Relaxed structures from a DFT study of an O vacancy near the interface of amorphous Hf0.5Zr0.5O2 on amorphous SiO2

They can include metastable forms and reference structures, such as a clean host or a free molecule. Learned potentials proposed many of the starting structures, and made any amorphous part.

A periodic cell (Hf20O149Si35Zr20, charge -1, net moment 1 μB), relaxed in HSE06:
224
Lattice="11 0 0 0 11 0 0 0 24.4819" pbc="T T T"
O 7.059 3.673 0.076
Si 8.027 2.368 0.209
Hf 8.072 7.357 0.194
Zr 3.317 10.762 0.258
O 0.802 8.678 0.521
O 1.232 3.262 0.56
O 7.074 1.245 0.946
Hf 4.352 7.603 0.917
O 9.341 2.779 1.094
Zr 10.624 4.642 1.162
O 6.27 8.003 1.243
O 1.594 0.268 1.28
Hf 10.806 10.295 1.307
O 8.727 5.784 1.446
O 9.063 8.724 1.435
Zr 7.314 10.085 1.529
O 3.994 0.889 1.892
O 3.48 9.287 1.883
O 9.1 0.141 2.055
Zr 2.237 2.108 2.113
O 0.675 5.871 2.292
O 4.226 3.364 2.516
O 3.442 6.699 2.463
Hf 5.702 1.955 2.715
O 0.236 1.572 3.026
O 7.41 3.033 2.961
O 0.288 9.175 3.013
O 5.885 10.828 2.95
Hf 9.291 1.928 3.147
O 9.831 4.145 3.235
Hf 7.905 5.012 3.189
Hf 1.674 7.624 3.256
O 1.671 3.547 3.448
O 7.564 9.166 3.354
Zr 3.759 10.463 3.538
O 5.97 5.529 3.564
Zr 9.423 8.449 3.609
Zr 3.999 5.054 3.663
O 2.577 1.018 3.953
O 8.348 6.681 4.342
O 8.225 0.674 4.433
Zr 0.395 5.015 4.369
O 0.012 7.12 4.439
O 2.833 8.747 4.458
O 2.238 5.995 4.629
O 5.407 1.716 4.655
Zr 6.753 10.159 4.922
Hf 1.158 2.033 5.028
O 4.749 10.191 5.239
O 10.009 2.389 5.256
O 3.928 3.925 5.361
O 7.568 4.416 5.37
O 6.223 8.219 5.525
O 9.204 9.283 5.502
O 4.523 6.32 5.606
O 0.332 0.222 5.699
Zr 6.571 6.268 5.658
O 1.292 3.915 5.867
O 10.153 5.258 6.03
Zr 9.245 0.444 6.182
Zr 9.809 7.33 6.197
Hf 4.181 8.38 6.164
Hf 4.508 2.243 6.356
O 2.502 1.69 6.599
Zr 8.949 3.688 6.567
Hf 2.784 5.192 6.609
O 7.32 10.719 6.811
O 8.034 6.67 7.101
O 0.447 8.182 7.191
O 2.871 9.644 7.167
Zr 0.997 10.179 7.23
O 8.364 1.892 7.26
O 3.17 7.018 7.52
O 4.794 0.64 7.646
O 5.93 2.906 7.669
O 3.459 3.73 7.968
O 1.227 5.534 8.031
O 5.069 8.797 7.959
O 10.117 10.717 7.956
O 5.781 5.763 8.216
O 0.178 2.902 8.266
Zr 6.721 1.002 8.352
O 8.854 4.243 8.522
Zr 2.046 2.254 8.583
O 1.845 0.252 8.798
Hf 1.593 7.426 8.812
Hf 7.765 6.022 9.02
Hf 3.841 10.383 8.962
Zr 10.874 4.595 9.287
Hf 4.854 7.38 9.335
Hf 5.086 3.999 9.352
O 9.758 6.457 9.392
O 3.09 8.505 9.645
O 0.336 8.933 9.738
O 6.005 10.49 9.719
O 8.395 1.083 9.77
O 6.885 7.603 9.863
Zr 10.024 10.716 9.93
O 3.789 5.778 10.021
O 6.008 2.234 10.156
O 6.91 4.612 10.262
O 1.474 3.617 10.436
O 1.076 6.286 10.535
Hf 7.997 2.909 10.649
O 8.968 9.194 10.768
O 0.02 0.931 11.007
O 9.876 3.669 10.956
Zr 10.374 7.605 11.01
Zr 6.943 9.361 11.072
O 4.059 3.691 11.229
O 5.003 8.335 11.305
O 3.755 10.623 11.281
Hf 4.204 1.707 11.45
Hf 2.612 5.108 11.525
Hf 0.333 2.635 11.924
O 8.941 6.585 12.062
Si 4.083 9.334 12.207
O 7.458 10.832 12.288
O 2.387 1.867 12.436
O 7.9 2.405 12.509
O 0.347 7.808 12.697
O 5.487 1.484 12.918
Si 7.052 1.153 13.104
O 0.96 4.34 13.087
O 7.195 8.163 13.078
O 2.874 8.726 13.085
O 3.414 5.937 13.151
O 5.184 9.739 13.376
Si 8.349 7.05 13.457
O 0.283 1.879 13.789
Si 1.807 1.408 13.907
O 1.881 10.841 14.108
Si 0.018 7.58 14.244
Si 6.095 8.685 14.196
O 7.665 5.883 14.337
O 9.577 4.144 14.4
O 9.418 7.823 14.412
Si 0.174 4.546 14.524
Si 4.266 6.067 14.497
O 5.276 7.353 14.53
Si 2.26 9.344 14.462
O 7.438 0.941 14.667
O 5.028 4.646 14.726
O 0.345 6.12 14.809
O 2.732 2.127 14.999
O 0.954 8.614 15.048
Si 8.354 4.759 15.28
O 6.959 9.421 15.351
O 3.361 9.333 15.648
Si 7.612 10.861 15.826
O 0.65 3.845 15.901
O 7.169 3.807 15.872
O 3.439 6.299 15.892
Si 5.555 3.915 16.075
O 4.885 2.462 16.359
O 9.151 10.88 16.369
Si 3.344 1.993 16.48
O 9.086 5.433 16.55
O 0.253 1.419 16.944
O 3.076 0.514 17.041
O 6.779 0.287 17.136
Si 3.339 9.94 17.143
Si 0.843 2.93 17.204
O 5.033 4.807 17.343
Si 4.19 6.201 17.328
O 2.443 2.914 17.464
Si 9.962 0.642 17.555
O 5.321 7.333 17.558
O 4.748 9.823 17.843
Si 8.918 5.708 18.117
O 2.357 9.073 18.085
O 9.11 1.795 18.345
Si 6.15 10.382 18.293
O 7.622 6.565 18.378
O 3.103 6.491 18.488
O 0.12 3.45 18.564
O 10.192 6.529 18.645
O 7.008 9.052 18.638
Si 6.435 7.538 18.709
O 10.36 10.576 18.709
O 8.688 4.326 18.909
Si 9.658 3.081 19.177
Si 2.592 7.885 19.172
O 5.982 0.275 19.605
O 1.202 7.598 19.866
Si 10.665 7.223 20.014
O 5.888 7.154 20.181
Si 9.895 10.202 20.219
O 3.623 8.38 20.334
O 9.868 8.596 20.343
O 8.421 10.764 20.543
Si 7.015 0.497 20.807
O 9.661 2.835 20.789
O 7.195 2.08 20.953
O 10.462 6.17 21.228
Si 4.711 7.555 21.216
O 10.921 10.894 21.266
Si 8.361 2.84 21.767
O 3.945 6.261 21.805
O 7.83 4.314 22.128
O 6.333 10.923 22.136
O 5.403 8.473 22.375
Si 0.444 0.317 22.731
O 1.018 1.851 22.712
O 1.048 7.503 22.703
O 5.234 4.232 22.787
Si 10.676 6.584 22.785
O 2.63 4.092 22.895
Si 3.901 5.135 22.99
O 1.732 10.26 23.047
Si 6.142 9.701 23.142
O 8.567 2.045 23.176
Si 6.719 4.63 23.279
O 9.448 7.454 23.293
Si 1.995 2.788 23.636
Si 1.613 8.664 23.636
O 6.817 6.157 23.691
O 10.816 5.338 23.81
O 10.443 0.003 23.926
O 7.512 9.323 23.912
O 3.194 8.6 23.974
O 3.123 1.78 24.212
O 3.956 5.927 24.386
O 5.261 10.246 24.398

A periodic cell (Hf40O299Si70Zr40, charge +2), relaxed in HSE06:
449
Lattice="11 11 0 -11 11 0 0 0 24.4819" pbc="T T T"
O 5.191 10.27 0.021
Hf -2.998 7.385 0.073
O -3.971 14.693 0.067
O 6.963 14.688 0.095
Zr -7.637 10.825 0.213
Si -2.985 13.403 0.175
Si 7.909 13.359 0.212
Hf -3.01 18.372 0.161
Zr 3.221 10.769 0.296
O 0.708 8.671 0.432
O 1.17 3.307 0.52
O 1.176 14.319 0.58
O 0.791 19.859 0.654
Hf -6.698 7.624 0.932
Hf 4.27 7.612 0.924
O -3.913 12.282 0.946
O 6.955 12.252 0.991
O -1.767 2.785 1.079
Zr -0.418 4.655 1.127
O -1.68 13.84 1.08
O -4.774 8.056 1.181
Hf -0.244 10.268 1.22
Zr -0.397 15.7 1.176
O 6.179 8 1.276
O 1.51 11.281 1.323
O -9.276 11.355 1.311
O -2.326 5.85 1.386
O -1.983 8.75 1.36
O -2.318 16.78 1.405
Zr -3.716 10.142 1.457
O -2.106 19.633 1.55
Hf -0.117 21.561 1.494
Zr 7.218 10.055 1.586
O -6.91 11.974 1.826
O -7.44 9.374 1.88
O 3.911 11.86 1.928
O 3.309 9.252 1.975
O -1.889 11.182 2.006
Zr -8.639 13.232 1.987
O 8.973 11.117 2.075
Zr 2.209 13.163 2.098
O 0.575 5.921 2.299
O 0.56 17.008 2.382
O 3.388 6.716 2.504
O 4.169 14.333 2.502
O -6.812 14.435 2.509
O 3.348 17.748 2.49
Hf 5.619 12.916 2.721
Hf -5.317 13.011 2.748
O 0.081 1.359 2.923
O 0.199 9.101 2.937
Hf -3.204 4.98 3.029
O 5.771 10.79 3.006
O -5.115 10.879 2.967
O 0.254 12.737 3.047
O -3.587 14.041 2.988
O 7.311 13.996 2.973
Hf -1.821 1.907 3.125
Hf -1.717 12.952 3.095
Hf -3.116 16.011 3.115
O 0.174 20.199 3.069
O -1.273 4.153 3.181
O -1.192 15.206 3.246
O 1.468 3.505 3.329
Hf 1.658 7.67 3.308
O -3.439 9.198 3.276
Hf 1.593 18.697 3.301
Zr -1.668 8.282 3.395
O 1.73 14.698 3.431
O -5.135 5.495 3.497
O 7.495 9.222 3.485
Zr -7.234 10.549 3.5
Zr 3.664 10.458 3.594
Zr 3.857 16.028 3.632
O -5.034 16.549 3.578
Zr -1.685 19.396 3.555
Zr 3.994 5.122 3.707
O -8.447 12.103 3.792
O 2.57 12.086 4.002
O -2.755 6.644 4.16
O -2.704 17.698 4.236
Zr 0.332 5.013 4.302
O -2.774 11.653 4.377
Zr 0.326 16.103 4.407
O -0.09 7.153 4.465
O -8.192 8.827 4.454
O 8.192 11.648 4.508
O 2.166 5.992 4.638
O 2.698 8.771 4.623
O -0.085 18.224 4.591
O 5.396 12.64 4.708
O -5.688 12.775 4.672
O 2.157 17.079 4.682
Zr -4.286 10.15 4.846
Hf 1.101 2.011 4.874
Zr 6.641 10.231 4.995
Hf 1.127 13.113 5.001
O -1.046 2.395 5.163
O -1.022 13.454 5.234
O 3.743 3.87 5.265
O -3.528 4.423 5.306
O -1.782 9.037 5.332
O -6.287 10.24 5.255
O 4.627 10.172 5.327
O -4.858 8.221 5.397
O 3.863 14.888 5.357
O -3.433 15.461 5.411
Zr -4.472 6.267 5.519
O -1.764 20.128 5.541
O 4.535 6.31 5.626
O 6.169 8.28 5.628
O -10.72 11.227 5.62
O 0.271 11.276 5.563
Zr -4.395 17.332 5.575
O 4.477 17.309 5.556
O 1.172 3.843 5.831
O -0.936 5.317 5.895
O 1.249 14.961 5.865
Hf -6.861 8.376 6.077
Zr -1.769 11.468 6.099
O -0.877 16.367 6.097
Zr 9.281 11.393 6.184
Zr -1.147 7.334 6.274
Hf 4.177 8.351 6.309
Zr -2.101 3.706 6.409
O -8.573 12.422 6.418
Hf 4.441 13.192 6.361
Hf -6.646 13.271 6.391
Zr -1.087 18.422 6.465
Hf 2.676 5.107 6.636
Zr -2.032 14.742 6.573
Hf 2.77 16.212 6.606
O -3.676 10.719 6.714
O 2.403 12.617 6.69
O 7.425 10.666 6.879
O -2.975 6.721 7.005
O 0.469 8.229 7.141
Zr 0.973 10.262 7.086
O -2.997 17.713 7.129
O -2.564 12.899 7.228
O -8.203 9.556 7.311
Zr -9.643 10.869 7.269
O 8.432 12.91 7.253
O 0.38 19.413 7.326
O 2.821 9.612 7.467
O 3.271 18.024 7.539
O 3.222 6.917 7.64
O 4.908 11.569 7.634
O -4.975 13.87 7.609
O 5.915 13.927 7.552
O 3.631 3.794 7.809
O -1.019 10.448 7.754
O -6.214 11.729 7.755
O 1.089 5.637 7.935
O -5.89 8.792 7.865
O 1.194 16.759 7.903
O 3.407 14.737 7.992
O 5.072 8.691 8.13
O 10.422 11.064 8.067
O -5.159 5.77 8.165
O 0.167 14.106 8.182
O -1.888 4.408 8.295
Zr -4.166 11.978 8.257
Zr 6.797 12.062 8.301
O 5.731 5.751 8.423
Zr 1.903 13.257 8.638
O -2.128 15.275 8.571
O 0.749 2.956 8.732
Hf 1.619 7.552 8.728
O 1.099 11.394 8.72
Hf 1.674 18.654 8.687
Hf -3.15 6.01 8.939
Hf -6.938 10.261 8.93
Hf 4.086 10.295 9.071
O -8.73 11.437 9.091
Hf -3.25 17.048 9.065
Hf -5.783 14.859 9.182
Hf 5.124 15.069 9.232
Zr -0.066 15.776 9.238
O -1.212 17.624 9.224
Zr -0.074 4.642 9.326
O -1.245 6.696 9.287
Hf -6.047 7.37 9.287
O -4.852 10.416 9.546
Hf 4.767 7.233 9.598
O -2.471 12.076 9.637
O -7.767 8.507 9.705
O 6.118 10.508 9.741
O 3.441 12.339 9.679
O -4.009 7.644 9.757
O 3.117 8.493 9.801
O 0.397 8.983 9.788
Zr -0.739 10.83 9.757
O 8.403 12.189 9.859
O 0.46 20.18 9.919
O 6.869 7.578 9.961
Zr 10.19 10.876 9.993
O 5.933 13.247 9.975
O 3.918 16.801 10.005
Zr 1.894 2.169 10.101
O -4.024 4.552 10.14
O -4.799 13.15 10.134
O -7.162 13.787 10.298
O -4.03 15.523 10.263
O 0.984 6.399 10.354
O 1.516 14.707 10.402
O 1.144 17.389 10.389
Hf -2.763 13.927 10.511
O 3.672 5.746 10.557
O 9.039 9.318 10.628
O -1.431 3.789 10.87
Zr -0.632 7.664 10.948
O -1.893 9.388 10.868
Hf 7.765 13.796 10.896
Zr -0.548 18.69 10.928
O 0.177 1.342 11.02
Zr -3.913 9.387 10.962
O -0.005 12.159 10.973
O -1.029 14.899 10.951
O 1.182 3.92 11.104
Zr 7.059 9.335 11.068
O 4.097 14.702 11.111
O -6.95 10.638 11.236
O -5.824 8.338 11.278
O 5.095 8.366 11.414
O 3.992 10.675 11.421
Hf 4.351 12.753 11.437
Hf 2.679 16.185 11.471
Hf -6.184 12.514 11.6
O -2.144 6.579 11.814
Hf 2.133 5.602 11.915
O -2.104 17.741 11.88
O -4.157 11.133 12.046
Hf 0.361 13.794 11.97
Si -6.785 9.292 12.178
Si 4.209 9.366 12.325
O -8.174 12.83 12.309
Hf -0.324 2.904 12.4
O 7.623 10.747 12.398
O -2.699 13.304 12.386
O 2.546 12.979 12.477
O 6.261 12.967 12.47
O 0.413 18.611 12.616
O 0.622 7.038 12.666
O 8.715 13.142 12.678
O -8.08 8.695 12.928
O -3.733 8.218 12.989
O 2.917 8.731 13.039
O 7.2 8.198 13.095
Si -3.773 12.332 13.098
O 1.027 15.47 13.13
O 3.522 16.919 13.117
Si 7.49 12.126 13.17
O -5.211 13.111 13.168
Si -2.644 7.006 13.256
Si -2.629 18.067 13.348
O 0.79 4.32 13.495
O 3.286 5.991 13.472
O -5.819 9.692 13.462
O 5.228 9.81 13.541
O 0.52 1.673 13.683
Si -8.898 12.446 13.728
O 0.385 12.979 13.795
O 1.851 10.852 13.911
Si 1.886 12.442 13.887
O -1.439 7.752 14.045
O -8.611 10.904 13.992
O -3.259 5.814 14.149
Si 0.125 7.366 14.197
Si -4.825 8.639 14.179
O -3.29 16.858 14.176
Si 0.078 18.608 14.18
Si 6.176 8.718 14.284
Si -8.629 9.36 14.333
O -1.529 18.803 14.29
Si 2.239 9.391 14.369
O -5.573 7.26 14.476
O -3.284 11.772 14.515
O -1.301 15.286 14.526
Si 4.339 17.03 14.493
O 5.315 7.416 14.627
Si 0.299 15.668 14.609
O -1.424 4.098 14.697
Si 4.306 6.129 14.696
O 5.022 15.571 14.746
O 0.904 8.62 14.781
O 7.479 11.962 14.76
O -5.893 15.729 14.813
O 0.917 19.842 14.785
O -8.202 13.285 14.918
O 0.484 17.245 14.926
Si 0.146 4.561 14.972
O 2.834 12.959 15.062
O 0.302 6.143 15.214
O -3.882 9.323 15.297
Si -2.608 15.887 15.286
Si -2.725 4.858 15.356
O 7.101 9.427 15.4
O -7.65 9.127 15.596
O 3.244 9.384 15.611
Si -3.223 10.764 15.762
O -3.724 14.836 15.842
O -3.857 3.869 15.935
Si 7.722 10.857 15.917
O 0.794 14.904 15.945
O 3.546 17.33 15.886
O 3.574 6.339 16.133
Si -5.337 14.901 16.093
Si 5.523 14.877 16.133
O 0.597 3.803 16.288
O -1.707 10.8 16.339
O -5.987 13.427 16.255
O 9.273 10.881 16.391
Si -7.534 12.976 16.359
O 4.96 13.382 16.388
O -2.099 16.768 16.543
O -2.173 5.775 16.55
Si 3.422 12.902 16.561
O -7.755 11.444 16.759
O 0.34 12.419 16.884
Si -7.586 9.882 17.025
O -4.128 11.21 17.01
O 0.418 1.274 17.096
Si 3.415 9.87 17.137
O 6.907 11.269 17.236
O 3.192 11.453 17.204
Si 0.936 13.918 17.215
Si 4.261 17.21 17.345
O -5.864 15.676 17.434
O 4.938 15.728 17.386
Si 1.006 2.757 17.454
O 2.617 2.781 17.488
Si 4.379 6.113 17.525
Si -0.919 11.603 17.519
O 2.529 13.869 17.491
O -5.446 7.163 17.55
O 4.92 9.655 17.584
Si 10.058 11.568 17.646
O 5.599 7.148 17.712
O -6.152 9.698 17.675
O 2.5 8.977 18.107
O -8.597 9.186 18.074
Si -2.006 16.744 18.149
Si -2.019 5.772 18.159
Si -4.774 10.304 18.17
Si 6.195 10.287 18.286
O -1.803 12.719 18.316
O 9.218 12.753 18.384
O 3.192 17.64 18.473
O -0.691 6.576 18.566
O -3.906 8.996 18.581
O 0.207 14.38 18.587
O -0.642 17.439 18.646
O -2.03 4.275 18.712
O 3.326 6.443 18.703
O 7.106 9.019 18.695
O -0.507 10.54 18.667
O -2.231 15.242 18.665
O -3.254 6.488 18.837
Si -4.476 7.491 18.801
O 10.339 10.488 18.809
O 0.359 3.188 18.876
Si 6.598 7.502 18.922
O -3.145 17.563 18.874
Si -1.291 14.037 19.121
Si -1.218 3.01 19.247
Si 2.614 19.003 19.171
Si 2.707 7.85 19.257
O -4.966 11.238 19.451
O 5.873 11.122 19.615
O 1.293 7.548 19.882
O 1.226 18.693 19.859
Si -0.259 7.225 19.978
Si -0.281 18.208 20.02
O -5.177 7.244 20.229
Si -1.044 10.203 20.164
O -1.038 8.602 20.322
Si 9.818 10.132 20.306
O 5.943 7.234 20.367
O -7.403 8.495 20.374
O 3.666 8.454 20.427
O -2.535 10.751 20.435
O -1.165 19.523 20.385
O 8.328 10.684 20.592
Si -3.958 11.463 20.679
O -1.381 13.887 20.741
O -1.433 2.828 20.843
Si 6.911 11.421 20.81
O -3.809 13.044 20.883
O 7.105 13.01 20.896
O -0.53 6.156 21.17
O -0.066 10.944 21.224
Si -6.358 7.619 21.253
Si 4.711 7.599 21.33
O -0.442 17.175 21.263
O 10.784 10.85 21.399
Si -2.687 13.849 21.711
Si -2.772 2.784 21.755
O 3.864 17.316 21.817
O 3.91 6.302 21.852
O -4.665 10.862 21.985
O -3.3 4.261 22.108
O -3.269 15.306 22.08
O 6.221 10.921 22.173
O -5.665 8.48 22.456
O 1.025 7.514 22.645
O 5.343 8.467 22.554
O 0.974 1.89 22.677
Si -0.349 6.589 22.726
Si 0.419 11.356 22.697
O 0.984 12.889 22.718
Si -10.615 11.366 22.801
O -5.844 15.23 22.817
O 5.129 15.248 22.794
Si -0.342 17.647 22.809
O 0.986 18.619 22.812
O 2.55 4.155 22.859
O 2.551 15.136 22.91
Si 3.841 5.16 23.007
O 1.703 10.295 23.038
Si 3.818 16.182 22.992
Si -4.868 9.742 23.089
O -9.299 10.342 23.104
O -2.459 13.083 23.142
O -1.598 7.454 23.205
Si 6.07 9.743 23.232
O 8.398 12.996 23.177
Si -4.378 4.616 23.268
Si -4.345 15.628 23.259
O -1.624 18.465 23.28
Si 1.931 2.845 23.585
Si 1.565 8.682 23.58
O -4.246 6.149 23.657
Si 1.934 13.832 23.651
O -4.251 17.154 23.685
Si 1.556 19.773 23.743
O -0.225 5.37 23.791
O -3.494 9.366 23.861
O -0.602 11.03 23.872
O -0.186 16.421 23.863
O 3.127 8.638 24.006
O -7.845 8.676 24.029
O 7.457 9.373 23.983
O 10.465 11.147 24.083
O -7.915 12.89 24.22
O -5.689 10.383 24.342
O 3.035 12.822 24.298
O 3.879 5.931 24.422
O 3.885 16.961 24.398
